Relaxed structures from a DFT study of a neutral B atom on Ge's site in clean Ge(001)-2×1, strained by −3.0% in its plane

They can include metastable forms and reference structures, such as a clean host or a free molecule. Learned potentials proposed many of the starting structures, and made any amorphous part.

A slab (BGe111H16), relaxed in r2SCAN+rVV10 with the first 32 atoms held:
128
Lattice="10.975 0 0 0 10.975 0 0 0 32.5" pbc="T T F"
H 3.304 0.56 6
H 8.791 0.56 6
H 4.928 2.184 6
H 10.415 2.184 6
H 0.56 3.304 6
H 6.047 3.304 6
H 2.184 4.928 6
H 7.671 4.928 6
H 3.304 6.047 6
H 8.791 6.047 6
H 4.928 7.671 6
H 10.415 7.671 6
H 0.56 8.791 6
H 6.047 8.791 6
H 2.184 10.415 6
H 7.671 10.415 6
Ge 4.116 1.372 7.026
Ge 9.603 1.372 7.026
Ge 1.372 4.116 7.026
Ge 6.859 4.116 7.026
Ge 4.116 6.859 7.026
Ge 9.603 6.859 7.026
Ge 1.372 9.603 7.026
Ge 6.859 9.603 7.026
Ge 0 0 8.47
Ge 5.487 0 8.47
Ge 2.744 2.744 8.47
Ge 8.231 2.744 8.47
Ge 0 5.487 8.47
Ge 5.487 5.487 8.47
Ge 2.744 8.231 8.47
Ge 8.231 8.231 8.47
Ge 1.372 1.372 9.903
Ge 6.859 1.372 9.911
Ge 4.116 4.116 9.91
Ge 9.603 4.115 9.903
Ge 1.372 6.859 9.911
Ge 6.86 6.86 9.903
Ge 4.115 9.603 9.903
Ge 9.603 9.603 9.91
Ge 2.743 0 11.344
Ge 0 2.743 11.345
Ge 8.231 5.487 11.344
Ge 5.487 8.231 11.344
Ge 8.231 0 11.358
Ge 5.487 2.745 11.358
Ge 2.745 5.487 11.358
Ge 0 8.231 11.358
Ge 4.109 1.367 12.792
Ge 9.608 1.377 12.793
Ge 1.367 4.11 12.792
Ge 6.864 4.123 12.793
Ge 4.123 6.864 12.793
Ge 9.597 6.853 12.792
Ge 1.377 9.608 12.793
Ge 6.853 9.597 12.792
Ge 0.006 0.006 14.242
Ge 2.732 2.732 14.242
Ge 8.242 2.756 14.241
Ge 5.496 5.496 14.244
Ge 10.97 5.481 14.24
Ge 2.756 8.242 14.241
Ge 8.217 8.217 14.241
Ge 5.481 10.97 14.24
Ge 1.368 1.368 15.708
Ge 6.86 1.378 15.656
Ge 4.113 4.113 15.657
Ge 9.606 4.121 15.705
Ge 1.377 6.861 15.656
Ge 6.857 6.857 15.715
Ge 4.121 9.606 15.704
Ge 9.597 9.597 15.654
Ge 5.487 2.747 17.103
Ge 2.746 5.488 17.102
Ge 10.973 8.228 17.094
Ge 8.227 10.974 17.094
Ge 10.973 2.746 17.168
Ge 8.235 5.486 17.175
Ge 5.486 8.235 17.175
Ge 2.746 10.973 17.168
Ge 9.573 1.346 18.567
Ge 4.139 1.397 18.574
Ge 1.397 4.139 18.574
Ge 6.836 4.091 18.582
Ge 4.091 6.835 18.581
Ge 9.637 6.882 18.579
Ge 1.346 9.574 18.567
Ge 6.881 9.637 18.579
Ge 5.5 0.027 20.041
Ge 8.17 2.672 20.033
Ge 2.801 2.802 20.036
Ge 0.027 5.501 20.041
Ge 5.476 5.477 20.038
Ge 2.672 8.169 20.033
Ge 8.294 8.295 20.027
Ge 10.96 10.96 20.015
Ge 1.388 1.39 21.364
Ge 9.574 4.089 21.358
Ge 6.893 6.897 21.366
Ge 4.087 9.575 21.357
Ge 6.823 1.359 21.594
Ge 4.139 4.137 21.57
Ge 1.36 6.822 21.594
Ge 9.636 9.636 21.561
Ge 10.97 2.744 22.8
Ge 8.225 5.474 22.793
Ge 5.471 8.227 22.794
Ge 2.74 10.971 22.8
Ge 5.512 2.795 23.096
Ge 2.796 5.511 23.095
Ge 10.968 8.233 23.066
Ge 8.234 10.968 23.067
Ge 3.97 1.416 24.395
Ge 9.531 1.552 24.427
Ge 1.42 3.968 24.396
Ge 9.415 6.912 24.4
Ge 6.916 9.412 24.402
Ge 1.551 9.528 24.428
Ge 6.874 4.298 24.474
Ge 4.299 6.872 24.474
B 6.14 6.139 25.01
Ge 0.686 0.684 25.238
Ge 10.257 4.799 25.212
Ge 4.801 10.252 25.211
Ge 7.502 7.499 25.9
Ge 2.359 2.356 26.079
Ge 8.524 3.198 26.054
Ge 3.198 8.522 26.055

A slab (BGe111H16, net moment 1 μB), relaxed in r2SCAN+rVV10 with the first 32 atoms held:
128
Lattice="10.975 0 0 0 10.975 0 0 0 32.5" pbc="T T F"
H 3.304 0.56 6
H 8.791 0.56 6
H 4.928 2.184 6
H 10.415 2.184 6
H 0.56 3.304 6
H 6.047 3.304 6
H 2.184 4.928 6
H 7.671 4.928 6
H 3.304 6.047 6
H 8.791 6.047 6
H 4.928 7.671 6
H 10.415 7.671 6
H 0.56 8.791 6
H 6.047 8.791 6
H 2.184 10.415 6
H 7.671 10.415 6
Ge 4.116 1.372 7.026
Ge 9.603 1.372 7.026
Ge 1.372 4.116 7.026
Ge 6.859 4.116 7.026
Ge 4.116 6.859 7.026
Ge 9.603 6.859 7.026
Ge 1.372 9.603 7.026
Ge 6.859 9.603 7.026
Ge 0 0 8.47
Ge 5.487 0 8.47
Ge 2.744 2.744 8.47
Ge 8.231 2.744 8.47
Ge 0 5.487 8.47
Ge 5.487 5.487 8.47
Ge 2.744 8.231 8.47
Ge 8.231 8.231 8.47
Ge 1.372 1.372 9.904
Ge 6.86 1.372 9.911
Ge 4.116 4.115 9.91
Ge 9.603 4.116 9.903
Ge 1.372 6.86 9.911
Ge 6.859 6.859 9.904
Ge 4.115 9.604 9.903
Ge 9.603 9.603 9.911
Ge 2.744 0 11.342
Ge 10.974 2.744 11.342
Ge 8.232 5.487 11.342
Ge 5.486 8.232 11.341
Ge 8.231 0 11.355
Ge 5.488 2.744 11.355
Ge 2.744 5.488 11.355
Ge 0 8.231 11.355
Ge 4.112 1.366 12.791
Ge 9.608 1.377 12.792
Ge 1.366 4.111 12.79
Ge 6.865 4.121 12.792
Ge 4.121 6.865 12.792
Ge 9.599 6.852 12.791
Ge 1.378 9.608 12.792
Ge 6.852 9.599 12.79
Ge 0.012 0.012 14.235
Ge 2.737 2.738 14.23
Ge 8.237 2.75 14.236
Ge 5.5 5.501 14.236
Ge 10.967 5.477 14.237
Ge 2.75 8.237 14.236
Ge 8.222 8.223 14.229
Ge 5.478 10.965 14.237
Ge 4.115 4.12 15.649
Ge 9.601 9.604 15.646
Ge 1.378 1.375 15.7
Ge 6.856 1.371 15.659
Ge 9.602 4.112 15.702
Ge 1.369 6.858 15.66
Ge 6.865 6.863 15.705
Ge 4.115 9.599 15.702
Ge 5.482 2.75 17.086
Ge 2.748 5.489 17.092
Ge 10.965 8.234 17.086
Ge 8.234 10.971 17.087
Ge 2.745 -0.001 17.154
Ge 0.003 2.742 17.154
Ge 8.238 5.489 17.158
Ge 5.492 8.234 17.159
Ge 9.592 1.334 18.563
Ge 4.143 1.394 18.564
Ge 1.396 4.14 18.565
Ge 6.835 4.094 18.562
Ge 4.1 6.835 18.57
Ge 9.631 6.884 18.575
Ge 1.336 9.584 18.558
Ge 6.889 9.628 18.573
Ge 5.544 0.057 20.015
Ge 8.206 2.704 19.987
Ge 2.764 2.762 20.006
Ge 5.453 5.445 20.022
Ge 0.057 5.539 20.022
Ge 2.704 8.208 19.99
Ge 8.257 8.255 20.023
Ge 10.93 10.923 20.03
Ge 9.603 4.118 21.327
Ge 4.097 9.635 21.323
Ge 1.352 1.372 21.373
Ge 6.842 6.86 21.383
Ge 4.106 4.092 21.537
Ge 6.895 1.387 21.559
Ge 1.399 6.883 21.562
Ge 9.595 9.581 21.575
Ge 2.757 0.024 22.787
Ge 10.964 2.772 22.779
Ge 8.273 5.51 22.784
Ge 5.475 8.294 22.767
Ge 5.503 2.755 23.021
Ge 2.771 5.486 23.02
Ge 8.243 0.004 23.053
Ge 0.02 8.228 23.058
Ge 4.208 1.22 24.404
Ge 9.755 1.359 24.409
Ge 1.251 4.154 24.383
Ge 6.811 4.274 24.417
Ge 9.667 6.7 24.424
Ge 4.311 6.775 24.411
Ge 6.733 9.616 24.402
Ge 1.4 9.728 24.403
B 6.148 6.11 24.962
Ge 2.092 2.046 25.193
Ge 3.537 8.911 25.246
Ge 8.949 3.494 25.253
Ge 7.565 7.525 25.294
Ge 0.422 0.386 26.049
Ge 10.669 5.136 26.079
Ge 5.189 10.619 26.079

A slab (BGe111H16), relaxed in r2SCAN+rVV10 with the first 32 atoms held:
128
Lattice="10.975 0 0 0 10.975 0 0 0 32.5" pbc="T T F"
H 3.304 0.56 6
H 8.791 0.56 6
H 4.928 2.184 6
H 10.415 2.184 6
H 0.56 3.304 6
H 6.047 3.304 6
H 2.184 4.928 6
H 7.671 4.928 6
H 3.304 6.047 6
H 8.791 6.047 6
H 4.928 7.671 6
H 10.415 7.671 6
H 0.56 8.791 6
H 6.047 8.791 6
H 2.184 10.415 6
H 7.671 10.415 6
Ge 4.116 1.372 7.026
Ge 9.603 1.372 7.026
Ge 1.372 4.116 7.026
Ge 6.859 4.116 7.026
Ge 4.116 6.859 7.026
Ge 9.603 6.859 7.026
Ge 1.372 9.603 7.026
Ge 6.859 9.603 7.026
Ge 0 0 8.47
Ge 5.487 0 8.47
Ge 2.744 2.744 8.47
Ge 8.231 2.744 8.47
Ge 0 5.487 8.47
Ge 5.487 5.487 8.47
Ge 2.744 8.231 8.47
Ge 8.231 8.231 8.47
Ge 1.373 1.371 9.903
Ge 6.859 1.373 9.91
Ge 4.116 4.116 9.91
Ge 9.603 4.115 9.904
Ge 1.371 6.86 9.91
Ge 6.86 6.858 9.903
Ge 4.116 9.603 9.904
Ge 9.603 9.603 9.909
Ge 2.745 0 11.346
Ge 0.001 2.741 11.344
Ge 8.23 5.486 11.347
Ge 5.488 8.23 11.344
Ge 8.231 0 11.356
Ge 5.489 2.746 11.359
Ge 2.743 5.487 11.357
Ge 0 8.232 11.358
Ge 4.112 1.369 12.793
Ge 9.609 1.375 12.792
Ge 1.367 4.108 12.79
Ge 6.863 4.123 12.799
Ge 4.121 6.863 12.792
Ge 9.598 6.854 12.791
Ge 1.377 9.609 12.794
Ge 6.855 9.596 12.79
Ge 0.005 0.005 14.244
Ge 2.734 2.734 14.242
Ge 8.246 2.753 14.242
Ge 5.488 5.495 14.248
Ge 10.97 5.48 14.237
Ge 2.757 8.242 14.241
Ge 8.219 8.218 14.241
Ge 5.485 10.97 14.238
Ge 1.367 1.372 15.705
Ge 6.869 1.37 15.658
Ge 4.11 4.111 15.668
Ge 9.609 4.12 15.705
Ge 1.38 6.855 15.654
Ge 6.852 6.861 15.71
Ge 4.121 9.61 15.701
Ge 9.601 9.593 15.659
Ge 5.494 2.738 17.1
Ge 2.741 5.489 17.114
Ge 0.002 8.216 17.096
Ge 8.238 10.97 17.105
Ge 2.744 0.002 17.162
Ge 0.006 2.752 17.172
Ge 8.223 5.481 17.165
Ge 5.488 8.246 17.174
Ge 4.14 1.394 18.571
Ge 9.588 1.351 18.569
Ge 1.393 4.143 18.599
Ge 6.834 4.085 18.58
Ge 4.097 6.843 18.575
Ge 9.62 6.873 18.567
Ge 1.353 9.57 18.558
Ge 6.882 9.639 18.59
Ge 8.169 2.665 20.035
Ge 2.829 2.812 20.042
Ge 5.476 5.479 20.033
Ge 2.684 8.177 20.031
Ge 8.287 8.276 20.028
Ge 0.003 10.956 20.01
Ge 5.503 0.037 20.051
Ge 10.956 5.492 20.051
Ge 1.439 1.368 21.347
Ge 9.566 4.052 21.399
Ge 6.944 6.824 21.378
Ge 4.117 9.56 21.371
Ge 9.624 9.64 21.533
Ge 6.796 1.399 21.605
Ge 4.17 4.142 21.591
Ge 1.324 6.844 21.553
Ge 2.821 0.029 22.816
Ge 0.027 2.678 22.792
Ge 5.502 8.169 22.781
Ge 8.169 5.348 22.911
Ge 2.713 5.493 23.037
Ge 10.965 8.261 23.039
Ge 8.203 10.952 23.024
Ge 5.653 2.949 23.168
B 6.934 4.22 24.212
Ge 4.035 1.535 24.41
Ge 9.447 1.562 24.389
Ge 1.364 3.977 24.391
Ge 9.425 6.943 24.403
Ge 4.076 6.968 24.405
Ge 6.88 9.417 24.383
Ge 1.507 9.634 24.391
Ge 6.193 5.938 25.047
Ge 0.61 0.77 25.228
Ge 10.177 4.799 25.161
Ge 4.79 10.335 25.187
Ge 8.25 3.311 25.707
Ge 7.729 7.724 26.049
Ge 3.137 8.641 26.048
Ge 2.345 2.402 26.069

A slab (BGe111H16), relaxed in r2SCAN+rVV10 with the first 32 atoms held:
128
Lattice="10.975 0 0 0 10.975 0 0 0 32.5" pbc="T T F"
H 3.304 0.56 6
H 8.791 0.56 6
H 4.928 2.184 6
H 10.415 2.184 6
H 0.56 3.304 6
H 6.047 3.304 6
H 2.184 4.928 6
H 7.671 4.928 6
H 3.304 6.047 6
H 8.791 6.047 6
H 4.928 7.671 6
H 10.415 7.671 6
H 0.56 8.791 6
H 6.047 8.791 6
H 2.184 10.415 6
H 7.671 10.415 6
Ge 4.116 1.372 7.026
Ge 9.603 1.372 7.026
Ge 1.372 4.116 7.026
Ge 6.859 4.116 7.026
Ge 4.116 6.859 7.026
Ge 9.603 6.859 7.026
Ge 1.372 9.603 7.026
Ge 6.859 9.603 7.026
Ge 0 0 8.47
Ge 5.487 0 8.47
Ge 2.744 2.744 8.47
Ge 8.231 2.744 8.47
Ge 0 5.487 8.47
Ge 5.487 5.487 8.47
Ge 2.744 8.231 8.47
Ge 8.231 8.231 8.47
Ge 1.371 1.372 9.904
Ge 6.86 1.372 9.91
Ge 4.116 4.115 9.91
Ge 9.602 4.116 9.903
Ge 1.372 6.86 9.909
Ge 6.859 6.859 9.904
Ge 4.115 9.604 9.903
Ge 9.603 9.603 9.91
Ge 2.744 0.001 11.346
Ge 10.973 2.744 11.344
Ge 8.23 5.486 11.347
Ge 5.485 8.232 11.344
Ge 8.231 -0.001 11.357
Ge 5.49 2.745 11.359
Ge 2.743 5.487 11.356
Ge 0.001 8.231 11.358
Ge 4.112 1.368 12.793
Ge 9.607 1.377 12.792
Ge 1.365 4.111 12.79
Ge 6.866 4.12 12.799
Ge 4.119 6.865 12.792
Ge 9.598 6.855 12.791
Ge 1.377 9.609 12.794
Ge 6.852 9.598 12.79
Ge 0.01 0.013 14.241
Ge 2.739 2.742 14.238
Ge 8.239 2.744 14.248
Ge 5.497 5.502 14.242
Ge 10.962 5.475 14.241
Ge 2.749 8.236 14.244
Ge 8.224 8.226 14.237
Ge 5.478 10.965 14.242
Ge 1.379 1.377 15.701
Ge 6.854 1.366 15.668
Ge 4.114 4.125 15.658
Ge 9.605 4.108 15.71
Ge 1.362 6.858 15.659
Ge 6.864 6.865 15.705
Ge 4.116 9.599 15.705
Ge 9.599 9.611 15.654
Ge 5.482 2.75 17.1
Ge 2.739 5.494 17.105
Ge 10.96 8.233 17.096
Ge 8.232 10.972 17.114
Ge 2.745 0.001 17.162
Ge 0.014 2.744 17.174
Ge 8.225 5.479 17.165
Ge 5.496 8.238 17.172
Ge 4.138 1.396 18.571
Ge 9.587 1.353 18.575
Ge 1.408 4.139 18.59
Ge 6.829 4.091 18.58
Ge 4.094 6.844 18.57
Ge 9.617 6.876 18.567
Ge 1.339 9.584 18.558
Ge 6.887 9.624 18.599
Ge 5.556 0.086 20.042
Ge 8.223 2.732 20.032
Ge 5.409 5.425 20.034
Ge 0.045 5.543 20.029
Ge 2.725 8.234 20.011
Ge 10.921 10.915 20.031
Ge 2.78 2.759 20.051
Ge 8.236 8.213 20.051
Ge 4.112 9.67 21.347
Ge 1.329 1.373 21.371
Ge 9.568 4.2 21.378
Ge 6.796 6.822 21.398
Ge 1.408 6.881 21.533
Ge 6.886 1.427 21.591
Ge 4.142 4.053 21.605
Ge 9.587 9.555 21.553
Ge 2.773 0.078 22.817
Ge 10.913 2.758 22.78
Ge 5.423 8.259 22.792
Ge 8.092 5.425 22.91
Ge 2.721 5.46 23.025
Ge 0.029 8.221 23.039
Ge 8.237 10.945 23.037
Ge 5.692 2.91 23.168
B 6.963 4.191 24.212
Ge 4.279 1.292 24.411
Ge 9.711 1.333 24.405
Ge 1.185 4.135 24.383
Ge 4.305 6.705 24.389
Ge 9.687 6.681 24.403
Ge 6.721 9.596 24.391
Ge 1.402 9.739 24.392
Ge 8.68 3.45 25.046
Ge 2.105 2.047 25.187
Ge 7.542 7.434 25.161
Ge 3.515 8.844 25.228
Ge 6.054 5.506 25.706
Ge 0.409 0.394 26.048
Ge 10.467 4.985 26.049
Ge 5.147 10.577 26.069

A slab (BGe111H16), relaxed in r2SCAN+rVV10 with the first 32 atoms held:
128
Lattice="10.975 0 0 0 10.975 0 0 0 32.5" pbc="T T F"
H 3.304 0.56 6
H 8.791 0.56 6
H 4.928 2.184 6
H 10.415 2.184 6
H 0.56 3.304 6
H 6.047 3.304 6
H 2.184 4.928 6
H 7.671 4.928 6
H 3.304 6.047 6
H 8.791 6.047 6
H 4.928 7.671 6
H 10.415 7.671 6
H 0.56 8.791 6
H 6.047 8.791 6
H 2.184 10.415 6
H 7.671 10.415 6
Ge 4.116 1.372 7.026
Ge 9.603 1.372 7.026
Ge 1.372 4.116 7.026
Ge 6.859 4.116 7.026
Ge 4.116 6.859 7.026
Ge 9.603 6.859 7.026
Ge 1.372 9.603 7.026
Ge 6.859 9.603 7.026
Ge 0 0 8.47
Ge 5.487 0 8.47
Ge 2.744 2.744 8.47
Ge 8.231 2.744 8.47
Ge 0 5.487 8.47
Ge 5.487 5.487 8.47
Ge 2.744 8.231 8.47
Ge 8.231 8.231 8.47
Ge 1.372 1.372 9.902
Ge 6.858 1.373 9.911
Ge 4.117 4.114 9.911
Ge 9.603 4.116 9.902
Ge 1.371 6.859 9.91
Ge 6.86 6.86 9.902
Ge 4.115 9.603 9.902
Ge 9.604 9.603 9.91
Ge 2.744 0 11.344
Ge 0 2.744 11.343
Ge 8.231 5.488 11.344
Ge 5.487 8.231 11.343
Ge 8.231 0 11.357
Ge 5.487 2.744 11.365
Ge 2.744 5.487 11.357
Ge 0 8.231 11.36
Ge 4.107 1.363 12.797
Ge 9.608 1.378 12.79
Ge 1.367 4.109 12.79
Ge 6.867 4.125 12.797
Ge 4.122 6.864 12.79
Ge 9.596 6.853 12.793
Ge 1.378 9.61 12.793
Ge 6.853 9.599 12.79
Ge 0.005 0.009 14.239
Ge 2.727 2.731 14.244
Ge 8.247 2.756 14.244
Ge 5.493 5.498 14.245
Ge 10.969 5.479 14.239
Ge 2.759 8.242 14.24
Ge 8.216 8.22 14.24
Ge 5.481 10.965 14.245
Ge 1.359 1.371 15.712
Ge 6.859 1.38 15.654
Ge 4.115 4.108 15.655
Ge 9.615 4.116 15.712
Ge 1.378 6.86 15.651
Ge 6.852 6.865 15.713
Ge 4.123 9.597 15.713
Ge 9.596 9.603 15.651
Ge 8.229 0.005 17.093
Ge 5.487 2.744 17.104
Ge 2.745 5.483 17.093
Ge 0 8.232 17.086
Ge 2.748 0.003 17.161
Ge 0 2.744 17.195
Ge 8.227 5.484 17.161
Ge 5.487 8.231 17.198
Ge 4.136 1.395 18.576
Ge 9.55 1.354 18.589
Ge 1.424 4.134 18.589
Ge 6.839 4.093 18.577
Ge 4.097 6.802 18.587
Ge 9.626 6.884 18.555
Ge 1.349 9.578 18.555
Ge 6.878 9.661 18.587
Ge 0.013 5.502 20.007
Ge 2.681 8.163 20.007
Ge 8.294 8.299 20.007
Ge 10.961 10.961 20.006
Ge 5.519 0.065 20.063
Ge 8.116 2.659 20.066
Ge 2.859 2.828 20.065
Ge 5.456 5.422 20.064
Ge 1.404 1.404 21.327
Ge 9.566 4.087 21.328
Ge 6.88 6.89 21.323
Ge 4.092 9.577 21.323
Ge 1.358 6.815 21.541
Ge 9.619 9.646 21.541
Ge 6.679 1.491 21.697
Ge 4.297 3.994 21.697
Ge 2.784 0.032 22.763
Ge 10.973 2.746 22.769
Ge 8.186 5.459 22.765
Ge 5.485 8.234 22.775
B 5.488 2.742 22.941
Ge 8.194 0.023 23.007
Ge 2.783 5.462 23.008
Ge 0.001 8.231 23.027
Ge 4.168 1.585 24.135
Ge 6.809 3.896 24.137
Ge 9.564 1.502 24.377
Ge 1.416 3.982 24.379
Ge 9.438 6.87 24.372
Ge 4.052 7.023 24.381
Ge 6.929 9.436 24.384
Ge 1.541 9.589 24.372
Ge 6.141 6.041 25.091
Ge 4.839 10.415 25.089
Ge 0.757 0.746 25.177
Ge 10.222 4.737 25.176
Ge 2.531 2.375 25.916
Ge 8.448 3.107 25.916
Ge 7.781 7.737 26.033
Ge 3.198 8.721 26.032

A slab (BGe111H16), relaxed in r2SCAN+rVV10 with the first 32 atoms held:
128
Lattice="10.975 0 0 0 10.975 0 0 0 32.5" pbc="T T F"
H 3.304 0.56 6
H 8.791 0.56 6
H 4.928 2.184 6
H 10.415 2.184 6
H 0.56 3.304 6
H 6.047 3.304 6
H 2.184 4.928 6
H 7.671 4.928 6
H 3.304 6.047 6
H 8.791 6.047 6
H 4.928 7.671 6
H 10.415 7.671 6
H 0.56 8.791 6
H 6.047 8.791 6
H 2.184 10.415 6
H 7.671 10.415 6
Ge 4.116 1.372 7.026
Ge 9.603 1.372 7.026
Ge 1.372 4.116 7.026
Ge 6.859 4.116 7.026
Ge 4.116 6.859 7.026
Ge 9.603 6.859 7.026
Ge 1.372 9.603 7.026
Ge 6.859 9.603 7.026
Ge 0 0 8.47
Ge 5.487 0 8.47
Ge 2.744 2.744 8.47
Ge 8.231 2.744 8.47
Ge 0 5.487 8.47
Ge 5.487 5.487 8.47
Ge 2.744 8.231 8.47
Ge 8.231 8.231 8.47
Ge 1.372 1.372 9.902
Ge 6.858 1.374 9.911
Ge 4.117 4.114 9.911
Ge 9.603 4.116 9.902
Ge 1.372 6.86 9.91
Ge 6.859 6.859 9.902
Ge 4.115 9.603 9.902
Ge 9.603 9.603 9.91
Ge 2.743 0 11.344
Ge 0 2.744 11.343
Ge 8.231 5.487 11.344
Ge 5.487 8.231 11.343
Ge 8.231 0 11.357
Ge 5.487 2.744 11.365
Ge 2.744 5.487 11.357
Ge 0 8.231 11.36
Ge 4.106 1.364 12.797
Ge 9.607 1.378 12.79
Ge 1.367 4.109 12.79
Ge 6.869 4.124 12.797
Ge 4.122 6.864 12.79
Ge 9.597 6.853 12.793
Ge 1.378 9.61 12.793
Ge 6.853 9.598 12.79
Ge 0.011 0.015 14.24
Ge 2.733 2.738 14.245
Ge 8.241 2.75 14.245
Ge 5.5 5.504 14.244
Ge 10.964 5.472 14.24
Ge 2.752 8.237 14.239
Ge 8.222 8.226 14.24
Ge 5.475 10.958 14.244
Ge 1.366 1.379 15.713
Ge 6.851 1.372 15.654
Ge 4.123 4.116 15.654
Ge 9.609 4.108 15.713
Ge 1.371 6.853 15.651
Ge 6.86 6.872 15.712
Ge 4.115 9.591 15.712
Ge 9.603 9.61 15.651
Ge 8.226 0.002 17.093
Ge 5.487 2.744 17.104
Ge 2.748 5.486 17.093
Ge -0.001 8.231 17.086
Ge 2.747 0.004 17.161
Ge 0 2.744 17.198
Ge 8.228 5.483 17.161
Ge 5.488 8.231 17.195
Ge 4.138 1.392 18.576
Ge 9.546 1.353 18.587
Ge 1.429 4.135 18.587
Ge 6.836 4.095 18.576
Ge 4.098 6.807 18.59
Ge 9.627 6.882 18.555
Ge 1.347 9.58 18.554
Ge 6.877 9.656 18.589
Ge 0.068 5.55 20.007
Ge 2.729 8.218 20.007
Ge 8.245 8.245 20.007
Ge 10.907 10.912 20.006
Ge 5.572 0.115 20.065
Ge 8.166 2.713 20.063
Ge 2.809 2.776 20.064
Ge 5.403 5.372 20.066
Ge 1.342 1.352 21.322
Ge 9.629 4.14 21.323
Ge 6.827 6.827 21.328
Ge 4.143 9.64 21.328
Ge 1.416 6.874 21.541
Ge 9.561 9.587 21.541
Ge 6.74 1.553 21.697
Ge 4.237 3.933 21.697
Ge 2.772 0.046 22.763
Ge 10.972 2.745 22.774
Ge 8.2 5.447 22.764
Ge 5.485 8.233 22.769
B 5.489 2.743 22.941
Ge 8.208 0.037 23.007
Ge 2.769 5.448 23.008
Ge 0.001 8.23 23.027
Ge 4.335 1.422 24.137
Ge 6.645 4.063 24.136
Ge 9.77 1.304 24.383
Ge 1.209 4.178 24.381
Ge 9.62 6.69 24.373
Ge 4.248 6.815 24.379
Ge 6.731 9.641 24.377
Ge 1.362 9.77 24.37
Ge 2.191 2.09 25.091
Ge 8.79 3.393 25.09
Ge 7.487 7.473 25.176
Ge 3.495 8.984 25.175
Ge 5.856 5.701 25.916
Ge 5.125 10.757 25.916
Ge 0.494 0.45 26.032
Ge 10.487 5.031 26.032

A slab (BGe111H16), relaxed in r2SCAN+rVV10 with the first 32 atoms held:
128
Lattice="10.975 0 0 0 10.975 0 0 0 32.5" pbc="T T F"
H 3.304 0.56 6
H 8.791 0.56 6
H 4.928 2.184 6
H 10.415 2.184 6
H 0.56 3.304 6
H 6.047 3.304 6
H 2.184 4.928 6
H 7.671 4.928 6
H 3.304 6.047 6
H 8.791 6.047 6
H 4.928 7.671 6
H 10.415 7.671 6
H 0.56 8.791 6
H 6.047 8.791 6
H 2.184 10.415 6
H 7.671 10.415 6
Ge 4.116 1.372 7.026
Ge 9.603 1.372 7.026
Ge 1.372 4.116 7.026
Ge 6.859 4.116 7.026
Ge 4.116 6.859 7.026
Ge 9.603 6.859 7.026
Ge 1.372 9.603 7.026
Ge 6.859 9.603 7.026
Ge 0 0 8.47
Ge 5.487 0 8.47
Ge 2.744 2.744 8.47
Ge 8.231 2.744 8.47
Ge 0 5.487 8.47
Ge 5.487 5.487 8.47
Ge 2.744 8.231 8.47
Ge 8.231 8.231 8.47
Ge 1.371 1.372 9.905
Ge 6.859 1.371 9.908
Ge 4.115 4.116 9.908
Ge 9.602 4.117 9.905
Ge 1.372 6.859 9.908
Ge 6.86 6.858 9.905
Ge 4.116 9.603 9.905
Ge 9.603 9.604 9.908
Ge 2.744 0 11.347
Ge -0.001 2.745 11.347
Ge 5.489 8.23 11.347
Ge 8.231 0 11.356
Ge 5.487 2.744 11.355
Ge 2.744 5.487 11.356
Ge 8.231 5.488 11.351
Ge 0 8.231 11.354
Ge 4.112 1.368 12.792
Ge 9.605 1.377 12.792
Ge 1.367 4.113 12.793
Ge 6.861 4.116 12.794
Ge 4.12 6.862 12.793
Ge 9.602 6.859 12.794
Ge 1.375 9.606 12.792
Ge 6.857 9.598 12.792
Ge 0.003 0.005 14.239
Ge 2.735 2.735 14.241
Ge 8.237 2.749 14.247
Ge 5.49 5.489 14.243
Ge 10.973 5.487 14.244
Ge 2.753 8.24 14.241
Ge 8.226 8.226 14.247
Ge 5.485 10.97 14.239
Ge 1.368 1.368 15.697
Ge 6.861 1.365 15.67
Ge 4.109 4.111 15.668
Ge 9.601 4.125 15.697
Ge 6.862 6.85 15.698
Ge 1.379 6.864 15.669
Ge 4.12 9.607 15.697
Ge 9.602 9.61 15.671
Ge 8.231 0 17.129
Ge 5.486 2.739 17.11
Ge 10.971 2.747 17.148
Ge 2.744 5.487 17.12
Ge 0.002 8.236 17.111
Ge 5.492 8.228 17.149
Ge 2.744 0 17.156
Ge 8.232 5.488 17.17
Ge 4.127 1.388 18.577
Ge 9.577 1.383 18.581
Ge 1.367 4.141 18.573
Ge 6.839 4.086 18.577
Ge 4.121 6.834 18.573
Ge 9.624 6.889 18.578
Ge 1.361 9.587 18.578
Ge 6.886 9.592 18.582
Ge 10.959 0.005 20.013
Ge 2.776 2.804 20.019
Ge 5.512 5.493 20.041
Ge 10.952 5.482 20.041
Ge 2.711 8.171 20.02
Ge 5.503 10.97 20.013
Ge 8.208 2.738 20.063
Ge 8.255 8.237 20.064
Ge 1.361 1.429 21.383
Ge 4.126 9.547 21.383
Ge 6.836 1.345 21.518
Ge 4.14 4.141 21.519
Ge 9.433 4.27 21.48
Ge 7.03 6.705 21.481
Ge 1.348 6.833 21.52
Ge 9.627 9.63 21.519
B 8.231 5.486 22.646
Ge 2.744 0.001 22.78
Ge 10.907 2.816 22.796
Ge 5.555 8.16 22.795
Ge 8.232 0 23.023
Ge 5.53 2.78 22.999
Ge 2.744 5.487 23.028
Ge 10.934 8.194 23
Ge 7.154 4.286 24.022
Ge 9.309 6.687 24.022
Ge 4.031 1.401 24.37
Ge 9.495 1.566 24.405
Ge 1.459 3.951 24.431
Ge 4.032 7.023 24.429
Ge 6.966 9.409 24.404
Ge 1.458 9.574 24.37
Ge 10.268 4.742 25.14
Ge 6.197 6.231 25.14
Ge 0.651 0.733 25.201
Ge 4.839 10.244 25.204
Ge 8.446 3.243 25.944
Ge 8.017 7.733 25.941
Ge 2.408 2.317 26.063
Ge 3.083 8.657 26.061
